Relaxed structures: R-3m PdCoO2(0001) on Cmcm InVO4(001)

13 cells of PdCoO2(0001) on 4 of InVO4(001), with [10-10] along [110]; the film is strained by +4.9% and +3.6% in the plane and −1.5% along its normal. The learned potential PET-MAD placed the film on the substrate, for up to three pairs of terminations. DFT then relaxed up to 6 Å on each side of the interface, with the rest of the substrate held and the rest of the film rigid, and the same atoms of each slab alone.

The interface (26 Co, 24 In, 148 O, 26 Pd and 24 V atoms), relaxed in r2SCAN+rVV10:
248
Lattice="-1.8725 4.7537 0 -18.5645 -4.7537 0 0 0 44.8" pbc="T T F"
O -16.48 -3.795 6.692
O -8.134 0.959 6.692
O -11.87 1.271 6.869
O -1.652 1.271 6.869
In -18.39 -4.292 7.127
In -10.044 0.462 7.127
V -16.134 -3.014 8.289
O -15.802 -1.381 8.324
O -5.584 -1.381 8.324
V -7.788 1.74 8.289
V -12.672 1.816 8.335
V -2.454 1.816 8.335
O -10.608 -1.126 8.361
O -14.248 1.294 8.44
O -4.029 1.294 8.44
O -2.261 3.628 8.361
O -17.746 -3.289 8.938
O -9.4 1.465 8.938
O -15.104 -3.782 9.329
O -6.758 0.972 9.329
O -11.962 1.192 9.694
O -1.744 1.192 9.694
In -15.248 -0.009 9.889
In -5.029 -0.009 9.889
In -10.256 0.014 10.226
In -0.038 0.014 10.226
O -13.561 -1.17 10.37
O -18.719 -1.135 10.437
O -8.501 -1.135 10.437
O -5.215 3.584 10.37
V -12.831 -1.742 11.745
O -16.259 -1.007 11.686
O -6.041 -1.007 11.686
O -14.754 1.255 11.69
O -4.535 1.255 11.69
V -4.485 3.012 11.745
O -17.944 -3.468 11.822
V -17.889 -1.688 11.756
V -7.67 -1.688 11.756
O -11.179 -1.08 11.78
O -9.598 1.286 11.822
O -2.833 3.674 11.78
O -18.69 -1.19 13.121
O -13.581 -1.19 13.121
O -8.471 -1.19 13.121
O -5.235 3.564 13.121
In -15.328 0 13.405
In -10.219 0 13.405
In -5.109 0 13.405
In 0 0 13.405
O -15.202 -3.564 13.689
O -11.966 1.19 13.689
O -6.856 1.19 13.689
O -1.747 1.19 13.689
O -17.625 -3.7 15.06
V -15.985 -3.031 15.06
O -15.964 -1.26 15.06
O -10.855 -1.26 15.06
O -5.745 -1.26 15.06
O -14.388 1.054 15.06
O -9.279 1.054 15.06
O -4.17 1.054 15.06
V -12.748 1.723 15.06
V -7.639 1.723 15.06
V -2.53 1.723 15.06
O -2.509 3.494 15.06
O -15.202 -3.564 16.431
O -11.966 1.19 16.431
O -6.856 1.19 16.431
O -1.747 1.19 16.431
In -15.328 0 16.715
In -10.219 0 16.715
In -5.109 0 16.715
In 0 0 16.715
O -18.69 -1.19 16.999
O -13.581 -1.19 16.999
O -8.471 -1.19 16.999
O -5.235 3.564 16.999
O -17.928 -3.494 18.37
V -17.907 -1.723 18.37
V -12.798 -1.723 18.37
V -7.689 -1.723 18.37
O -16.267 -1.054 18.37
O -11.158 -1.054 18.37
O -6.048 -1.054 18.37
O -14.691 1.26 18.37
O -9.582 1.26 18.37
O -4.473 1.26 18.37
V -4.452 3.031 18.37
O -2.812 3.7 18.37
O -18.69 -1.19 19.742
O -13.581 -1.19 19.742
O -8.471 -1.19 19.742
O -5.235 3.564 19.742
In -15.328 0 20.026
In -10.219 0 20.026
In -5.109 0 20.026
In 0 0 20.026
O -15.202 -3.564 20.309
O -11.966 1.19 20.309
O -6.856 1.19 20.309
O -1.747 1.19 20.309
O -15.979 -1.275 21.63
O -17.619 -3.719 21.69
V -15.993 -3.052 21.673
O -10.823 -1.256 21.709
O -5.775 -1.261 21.657
O -9.286 1.033 21.698
O -14.374 1.061 21.65
O -4.175 1.071 21.657
V -12.731 1.734 21.679
V -7.662 1.718 21.666
V -2.519 1.735 21.677
O -2.486 3.498 21.694
O -15.183 -3.562 23.031
O -11.964 1.186 23.046
O -6.887 1.207 23.044
O -1.746 1.183 23.036
In -15.325 -0.039 23.224
In -5.149 0.029 23.265
In -18.565 -4.724 23.419
In -10.242 0.023 23.432
O -18.764 -1.177 23.741
O -13.572 -1.197 23.699
O -5.271 3.69 23.714
O -8.572 -1.155 23.887
O -16.24 -1.118 24.832
O -14.549 1.198 24.837
O -6.069 -1.072 24.936
O -4.542 1.335 24.904
O -2.848 3.579 24.909
O -17.906 -3.43 24.981
V -12.739 -1.786 24.997
O -11.205 -1.117 24.995
O -9.531 1.339 24.974
V -4.438 3.106 25.02
V -17.921 -1.748 25.06
V -7.711 -1.76 25.166
In -15.314 -0.044 26.357
O -13.596 -1.453 26.499
In -5.191 0.058 26.456
O -5.143 3.706 26.521
O -18.479 -1.192 26.571
O -8.303 -1.333 26.782
Pd -16.356 -2.938 28.538
Pd -13.649 -1.734 28.53
Pd -18.611 -1.172 28.529
Pd -10.989 -0.703 28.499
Pd -3.206 -0.676 28.534
Pd -8.225 0.124 28.506
Pd -0.493 0.669 28.508
Pd -13.31 1.123 28.518
Pd -10.473 2.329 28.519
Pd -2.796 2.468 28.521
Pd -7.757 3.031 28.523
Pd -5.533 1.184 28.619
Pd -15.98 0.08 28.677
O -13.707 -1.862 30.527
O -18.698 -1.138 30.522
O -10.995 -0.766 30.514
O -3.268 -0.433 30.52
O -8.26 0.344 30.508
O -0.557 0.681 30.513
O -10.57 2.12 30.505
O -2.849 2.505 30.532
O -16.413 -2.958 30.563
O -5.966 -1.518 30.579
O -13.282 1.067 30.551
O -5.571 1.443 30.63
O -16.021 -0.032 30.666
Co -17.46 -4.311 31.442
Co -12.027 -2.108 31.443
Co -9.316 -1.02 31.423
Co -11.608 0.81 31.438
Co -8.896 1.906 31.446
Co -1.181 2.267 31.435
Co -3.468 4.094 31.436
Co -14.75 -3.204 31.491
Co -17.047 -1.38 31.489
Co -14.325 -0.278 31.479
Co -6.603 0.083 31.473
Co -3.892 1.176 31.463
Co -6.184 3.004 31.492
O -18.092 -2.74 32.364
O -10.351 -2.352 32.355
O -15.365 -1.619 32.386
O -7.662 -1.274 32.359
O -12.641 -0.528 32.363
O -4.932 -0.156 32.382
O -17.681 0.206 32.387
O -9.936 0.554 32.353
O -2.209 0.921 32.356
O -14.933 1.316 32.382
O -7.24 1.66 32.383
O -4.492 2.763 32.378
O -1.8 3.85 32.357
Pd -18.077 -2.724 34.36
Pd -10.361 -2.358 34.36
Pd -15.365 -1.627 34.36
Pd -7.649 -1.261 34.36
Pd -12.653 -0.53 34.36
Pd -4.937 -0.164 34.36
Pd -17.657 0.202 34.36
Pd -9.941 0.567 34.36
Pd -2.225 0.933 34.36
Pd -14.946 1.299 34.36
Pd -7.229 1.664 34.36
Pd -4.517 2.761 34.36
Pd -1.805 3.858 34.36
O -18.08 -2.72 36.327
O -10.364 -2.354 36.327
O -15.368 -1.623 36.327
O -7.652 -1.257 36.327
O -12.656 -0.526 36.327
O -4.94 -0.16 36.327
O -17.661 0.205 36.327
O -9.944 0.571 36.327
O -2.228 0.937 36.327
O -14.948 1.302 36.327
O -7.232 1.668 36.327
O -4.52 2.765 36.327
O -1.808 3.862 36.327
Co -16.409 -2.964 37.265
Co -13.697 -1.867 37.265
Co -5.981 -1.501 37.265
Co -18.701 -1.136 37.265
Co -10.985 -0.77 37.265
Co -3.269 -0.404 37.265
Co -15.989 -0.039 37.265
Co -8.273 0.327 37.265
Co -0.557 0.693 37.265
Co -13.277 1.058 37.265
Co -5.561 1.424 37.265
Co -10.565 2.155 37.265
Co -2.849 2.521 37.265
O -17.45 -4.304 38.087
O -14.738 -3.207 38.087
O -12.026 -2.11 38.087
O -17.03 -1.379 38.087
O -9.314 -1.013 38.087
O -14.318 -0.282 38.087
O -6.602 0.084 38.087
O -11.606 0.815 38.087
O -3.89 1.181 38.087
O -8.894 1.912 38.087
O -1.178 2.278 38.087
O -6.182 3.01 38.087
O -3.47 4.106 38.087

The strained slab of R-3m PdCoO2(0001) alone (26 Co, 52 O and 26 Pd atoms), relaxed in r2SCAN+rVV10:
104
Lattice="-1.8725 4.7537 0 -18.5645 -4.7537 0 0 0 23.04" pbc="T T F"
Pd -16.415 -2.954 6.747
Pd -13.703 -1.857 6.747
Pd -5.986 -1.492 6.747
Pd -18.707 -1.126 6.747
Pd -10.991 -0.76 6.747
Pd -3.274 -0.395 6.747
Pd -15.995 -0.029 6.747
Pd -8.279 0.337 6.747
Pd -0.562 0.702 6.747
Pd -13.283 1.068 6.747
Pd -5.566 1.434 6.747
Pd -10.571 2.165 6.747
Pd -2.854 2.531 6.746
O -16.429 -2.958 8.761
O -13.717 -1.861 8.761
O -6.001 -1.495 8.761
O -18.721 -1.13 8.761
O -11.005 -0.764 8.761
O -3.289 -0.398 8.761
O -16.009 -0.033 8.761
O -8.293 0.333 8.761
O -0.577 0.699 8.761
O -13.297 1.064 8.761
O -5.581 1.43 8.761
O -10.585 2.161 8.761
O -2.869 2.527 8.76
Co -17.47 -4.3 9.671
Co -14.758 -3.203 9.671
Co -12.046 -2.106 9.671
Co -17.05 -1.375 9.671
Co -9.334 -1.009 9.671
Co -14.338 -0.278 9.671
Co -6.621 0.088 9.671
Co -11.626 0.819 9.671
Co -3.909 1.185 9.671
Co -8.914 1.916 9.671
Co -1.198 2.282 9.671
Co -6.202 3.013 9.671
Co -3.49 4.11 9.671
O -18.09 -2.717 10.584
O -10.374 -2.352 10.584
O -15.378 -1.62 10.584
O -7.662 -1.254 10.584
O -12.666 -0.523 10.584
O -4.949 -0.158 10.584
O -17.67 0.208 10.584
O -9.954 0.574 10.584
O -2.238 0.939 10.584
O -14.958 1.305 10.584
O -7.242 1.671 10.584
O -4.53 2.768 10.584
O -1.818 3.865 10.584
Pd -18.092 -2.717 12.578
Pd -10.376 -2.351 12.578
Pd -15.38 -1.62 12.578
Pd -7.664 -1.254 12.578
Pd -12.668 -0.522 12.578
Pd -4.952 -0.157 12.578
Pd -17.672 0.209 12.578
Pd -9.956 0.575 12.578
Pd -2.24 0.94 12.578
Pd -14.96 1.306 12.578
Pd -7.244 1.672 12.578
Pd -4.532 2.769 12.578
Pd -1.82 3.866 12.578
O -18.095 -2.713 14.545
O -10.379 -2.347 14.545
O -15.383 -1.616 14.545
O -7.667 -1.25 14.545
O -12.671 -0.519 14.545
O -4.955 -0.153 14.545
O -17.675 0.212 14.545
O -9.959 0.578 14.545
O -2.243 0.944 14.545
O -14.963 1.309 14.545
O -7.247 1.675 14.545
O -4.535 2.772 14.545
O -1.823 3.869 14.545
Co -16.424 -2.957 15.483
Co -13.712 -1.86 15.483
Co -5.995 -1.494 15.483
Co -18.716 -1.129 15.483
Co -11 -0.763 15.483
Co -3.283 -0.397 15.483
Co -16.004 -0.032 15.483
Co -8.288 0.334 15.483
Co -0.571 0.7 15.483
Co -13.292 1.065 15.483
Co -5.576 1.431 15.483
Co -10.58 2.163 15.483
Co -2.864 2.528 15.483
O -17.465 -4.297 16.305
O -14.753 -3.2 16.305
O -12.041 -2.103 16.305
O -17.045 -1.372 16.305
O -9.329 -1.006 16.305
O -14.333 -0.275 16.305
O -6.617 0.091 16.305
O -11.621 0.822 16.305
O -3.905 1.188 16.305
O -8.909 1.92 16.305
O -1.192 2.285 16.305
O -6.197 3.017 16.305
O -3.485 4.114 16.305

The interface (26 Co, 24 In, 148 O, 26 Pd and 24 V atoms), relaxed in r2SCAN+rVV10:
248
Lattice="-1.8725 4.7537 0 -18.5645 -4.7537 0 0 0 44.8" pbc="T T F"
O -16.48 -3.795 6.688
O -8.134 0.959 6.688
O -11.87 1.271 6.864
O -1.652 1.271 6.864
In -18.39 -4.292 7.122
In -10.044 0.462 7.122
V -16.134 -3.014 8.284
O -15.802 -1.381 8.319
O -5.584 -1.381 8.319
V -7.788 1.74 8.284
V -12.672 1.816 8.331
V -2.454 1.816 8.331
O -10.608 -1.126 8.356
O -14.248 1.294 8.435
O -4.029 1.294 8.435
O -2.261 3.628 8.356
O -17.746 -3.289 8.933
O -9.4 1.465 8.933
O -15.104 -3.782 9.324
O -6.758 0.972 9.324
O -11.962 1.192 9.689
O -1.744 1.192 9.689
In -15.248 -0.009 9.885
In -5.029 -0.009 9.885
In -10.256 0.014 10.221
In -0.038 0.014 10.221
O -13.561 -1.17 10.365
O -18.719 -1.135 10.432
O -8.501 -1.135 10.432
O -5.215 3.584 10.365
V -12.831 -1.742 11.74
O -16.259 -1.007 11.682
O -6.041 -1.007 11.682
O -14.754 1.255 11.685
O -4.535 1.255 11.685
V -4.485 3.012 11.74
O -17.944 -3.468 11.818
V -17.889 -1.688 11.752
V -7.67 -1.688 11.752
O -11.179 -1.08 11.776
O -9.598 1.286 11.818
O -2.833 3.674 11.776
O -18.69 -1.19 13.116
O -13.581 -1.19 13.116
O -8.471 -1.19 13.116
O -5.235 3.564 13.116
In -15.328 0 13.4
In -10.219 0 13.4
In -5.109 0 13.4
In 0 0 13.4
O -15.202 -3.564 13.684
O -11.966 1.19 13.684
O -6.856 1.19 13.684
O -1.747 1.19 13.684
O -17.625 -3.7 15.055
V -15.985 -3.031 15.055
O -15.964 -1.26 15.055
O -10.855 -1.26 15.055
O -5.745 -1.26 15.055
O -14.388 1.054 15.055
O -9.279 1.054 15.055
O -4.17 1.054 15.055
V -12.748 1.723 15.055
V -7.639 1.723 15.055
V -2.53 1.723 15.055
O -2.509 3.494 15.055
O -15.202 -3.564 16.427
O -11.966 1.19 16.427
O -6.856 1.19 16.427
O -1.747 1.19 16.427
In -15.328 0 16.711
In -10.219 0 16.711
In -5.109 0 16.711
In 0 0 16.711
O -18.69 -1.19 16.994
O -13.581 -1.19 16.994
O -8.471 -1.19 16.994
O -5.235 3.564 16.994
O -17.928 -3.494 18.366
V -17.907 -1.723 18.366
V -12.798 -1.723 18.366
V -7.689 -1.723 18.366
O -16.267 -1.054 18.366
O -11.158 -1.054 18.366
O -6.048 -1.054 18.366
O -14.691 1.26 18.366
O -9.582 1.26 18.366
O -4.473 1.26 18.366
V -4.452 3.031 18.366
O -2.812 3.7 18.366
O -18.69 -1.19 19.737
O -13.581 -1.19 19.737
O -8.471 -1.19 19.737
O -5.235 3.564 19.737
In -15.328 0 20.021
In -10.219 0 20.021
In -5.109 0 20.021
In 0 0 20.021
O -15.202 -3.564 20.305
O -11.966 1.19 20.305
O -6.856 1.19 20.305
O -1.747 1.19 20.305
O -5.783 -1.257 21.646
O -17.612 -3.701 21.654
V -15.988 -3.023 21.663
O -15.979 -1.252 21.677
O -10.833 -1.274 21.666
O -14.391 1.047 21.696
O -9.28 1.047 21.658
O -4.162 1.058 21.678
V -12.743 1.713 21.678
V -7.66 1.722 21.655
V -2.503 1.715 21.685
O -2.453 3.48 21.672
O -15.221 -3.555 23.041
O -11.939 1.163 23.024
O -6.882 1.213 23.035
O -1.683 1.155 23.016
In -5.169 0 23.271
In -20.343 -0.013 23.356
In -15.384 0.005 23.353
In -10.191 -0.019 23.363
O -18.606 -1.196 23.648
O -13.649 -1.157 23.622
O -8.437 -1.188 23.562
O -5.283 3.613 23.592
O -11.167 -1.29 24.731
O -2.777 3.467 24.692
O -17.743 -3.497 24.883
V -12.777 -1.694 24.938
O -9.491 1.287 24.872
V -4.377 3.056 24.873
V -17.871 -1.801 25.039
V -7.72 -1.764 24.971
O -6.044 -1.03 25.028
O -4.571 1.273 24.951
O -16.239 -1.011 25.14
O -14.85 1.287 25.054
O -8.598 -1.284 26.274
O -4.98 3.714 26.325
O -18.733 -1.424 26.39
O -13.399 -0.987 26.354
In -4.907 -0.101 26.434
In -15.207 -0.028 26.652
O -15.184 -1.441 28.441
O -17.397 0.312 28.433
O -14.76 1.314 28.402
O -17.872 -2.579 28.517
O -10.131 -2.238 28.502
O -7.424 -1.141 28.533
O -4.758 -0.03 28.485
O -9.73 0.694 28.517
O -2.01 1.065 28.516
O -7.003 1.77 28.487
O -1.607 3.988 28.529
O -12.424 -0.397 28.555
O -4.278 2.861 28.567
Co -17.243 -4.181 29.318
Co -14.534 -3.116 29.35
Co -11.791 -1.986 29.334
Co -16.837 -1.249 29.367
Co -9.103 -0.902 29.352
Co -14.091 -0.181 29.41
Co -6.427 0.204 29.403
Co -11.389 0.937 29.354
Co -3.647 1.323 29.4
Co -8.688 2.023 29.362
Co -0.963 2.406 29.355
Co -5.962 3.087 29.393
Co -3.254 4.228 29.369
O -16.188 -2.847 30.265
O -13.479 -1.78 30.273
O -5.768 -1.395 30.295
O -18.494 -0.989 30.281
O -10.777 -0.673 30.282
O -3.06 -0.288 30.297
O -15.79 0.088 30.291
O -8.076 0.448 30.297
O -0.333 0.825 30.281
O -13.072 1.188 30.284
O -5.357 1.542 30.308
O -10.357 2.274 30.291
O -2.621 2.638 30.303
Pd -16.19 -2.85 32.248
Pd -13.476 -1.764 32.251
Pd -5.767 -1.394 32.263
Pd -18.489 -1.005 32.257
Pd -10.777 -0.67 32.26
Pd -3.05 -0.287 32.264
Pd -15.785 0.087 32.261
Pd -8.062 0.444 32.266
Pd -0.33 0.816 32.258
Pd -13.06 1.184 32.258
Pd -5.352 1.553 32.27
Pd -10.35 2.271 32.262
Pd -2.627 2.632 32.27
O -16.19 -2.848 34.253
O -13.478 -1.751 34.253
O -5.762 -1.385 34.253
O -18.483 -1.019 34.253
O -10.766 -0.654 34.253
O -3.05 -0.288 34.253
O -15.771 0.078 34.253
O -8.054 0.443 34.253
O -0.338 0.809 34.253
O -13.059 1.175 34.253
O -5.342 1.54 34.253
O -10.347 2.272 34.253
O -2.63 2.637 34.253
Co -17.862 -2.603 35.163
Co -10.146 -2.237 35.163
Co -15.15 -1.506 35.163
Co -7.434 -1.14 35.163
Co -12.438 -0.409 35.163
Co -4.722 -0.043 35.163
Co -17.442 0.323 35.163
Co -9.726 0.688 35.163
Co -2.01 1.054 35.163
Co -14.73 1.42 35.163
Co -7.014 1.785 35.163
Co -4.302 2.882 35.163
Co -1.59 3.979 35.163
O -17.242 -4.187 36.059
O -14.53 -3.09 36.059
O -11.818 -1.993 36.059
O -16.822 -1.262 36.059
O -9.106 -0.896 36.059
O -14.11 -0.165 36.059
O -6.394 0.201 36.059
O -11.398 0.932 36.059
O -3.682 1.298 36.059
O -8.686 2.029 36.059
O -0.97 2.395 36.059
O -5.974 3.126 36.059
O -3.262 4.223 36.059
Pd -17.248 -4.198 38.09
Pd -14.537 -3.101 38.09
Pd -11.824 -2.004 38.09
Pd -16.829 -1.273 38.09
Pd -9.112 -0.907 38.09
Pd -14.117 -0.176 38.09
Pd -6.4 0.19 38.09
Pd -11.405 0.921 38.09
Pd -3.688 1.287 38.09
Pd -8.693 2.018 38.09
Pd -0.976 2.384 38.09
Pd -5.981 3.115 38.09
Pd -3.269 4.212 38.09

The strained slab of R-3m PdCoO2(0001) alone (26 Co, 52 O and 26 Pd atoms), relaxed in r2SCAN+rVV10:
104
Lattice="-1.8725 4.7537 0 -18.5645 -4.7537 0 0 0 23.04" pbc="T T F"
O -17.852 -2.604 6.73
O -10.136 -2.238 6.73
O -15.14 -1.507 6.73
O -7.424 -1.141 6.73
O -12.428 -0.409 6.73
O -4.712 -0.044 6.73
O -17.433 0.322 6.73
O -9.716 0.687 6.73
O -2 1.053 6.73
O -14.72 1.419 6.731
O -7.004 1.784 6.73
O -4.292 2.881 6.73
O -1.58 3.978 6.73
Co -17.229 -4.188 7.572
Co -14.517 -3.091 7.572
Co -11.805 -1.994 7.572
Co -16.809 -1.262 7.572
Co -9.093 -0.897 7.572
Co -14.097 -0.166 7.572
Co -6.381 0.2 7.572
Co -11.385 0.932 7.572
Co -3.669 1.297 7.572
Co -8.673 2.028 7.572
Co -0.957 2.394 7.572
Co -5.961 3.126 7.572
Co -3.249 4.223 7.572
O -16.19 -2.846 8.502
O -13.477 -1.749 8.502
O -5.761 -1.383 8.502
O -18.482 -1.017 8.502
O -10.765 -0.652 8.502
O -3.049 -0.286 8.502
O -15.77 0.08 8.502
O -8.053 0.445 8.502
O -0.337 0.811 8.502
O -13.058 1.177 8.502
O -5.341 1.542 8.502
O -10.346 2.274 8.502
O -2.629 2.639 8.502
Pd -16.185 -2.848 10.474
Pd -13.473 -1.751 10.474
Pd -5.757 -1.385 10.474
Pd -18.478 -1.019 10.474
Pd -10.761 -0.654 10.474
Pd -3.045 -0.288 10.474
Pd -15.766 0.078 10.474
Pd -8.049 0.443 10.474
Pd -0.333 0.809 10.474
Pd -13.053 1.175 10.474
Pd -5.337 1.54 10.474
Pd -10.341 2.272 10.474
Pd -2.625 2.637 10.474
O -16.182 -2.849 12.469
O -13.47 -1.752 12.469
O -5.754 -1.387 12.469
O -18.474 -1.021 12.469
O -10.758 -0.655 12.469
O -3.042 -0.29 12.469
O -15.762 0.076 12.469
O -8.046 0.442 12.469
O -0.33 0.807 12.469
O -13.05 1.173 12.469
O -5.334 1.539 12.469
O -10.338 2.27 12.469
O -2.622 2.636 12.469
Co -17.854 -2.604 13.378
Co -10.137 -2.239 13.378
Co -15.142 -1.507 13.378
Co -7.425 -1.142 13.378
Co -12.43 -0.41 13.378
Co -4.713 -0.045 13.378
Co -17.434 0.321 13.378
Co -9.718 0.687 13.378
Co -2.001 1.052 13.378
Co -14.722 1.418 13.378
Co -7.006 1.784 13.378
Co -4.294 2.881 13.378
Co -1.582 3.978 13.378
O -17.234 -4.189 14.274
O -14.522 -3.092 14.274
O -11.81 -1.995 14.274
O -16.814 -1.264 14.274
O -9.098 -0.898 14.274
O -14.102 -0.167 14.274
O -6.386 0.199 14.274
O -11.39 0.93 14.274
O -3.674 1.296 14.274
O -8.678 2.027 14.274
O -0.961 2.393 14.274
O -5.966 3.125 14.274
O -3.254 4.221 14.274
Pd -17.24 -4.2 16.305
Pd -14.528 -3.103 16.305
Pd -11.816 -2.006 16.305
Pd -16.82 -1.274 16.305
Pd -9.104 -0.909 16.305
Pd -14.108 -0.177 16.305
Pd -6.392 0.188 16.305
Pd -11.396 0.92 16.305
Pd -3.68 1.285 16.305
Pd -8.684 2.017 16.305
Pd -0.968 2.382 16.305
Pd -5.972 3.114 16.305
Pd -3.26 4.211 16.305
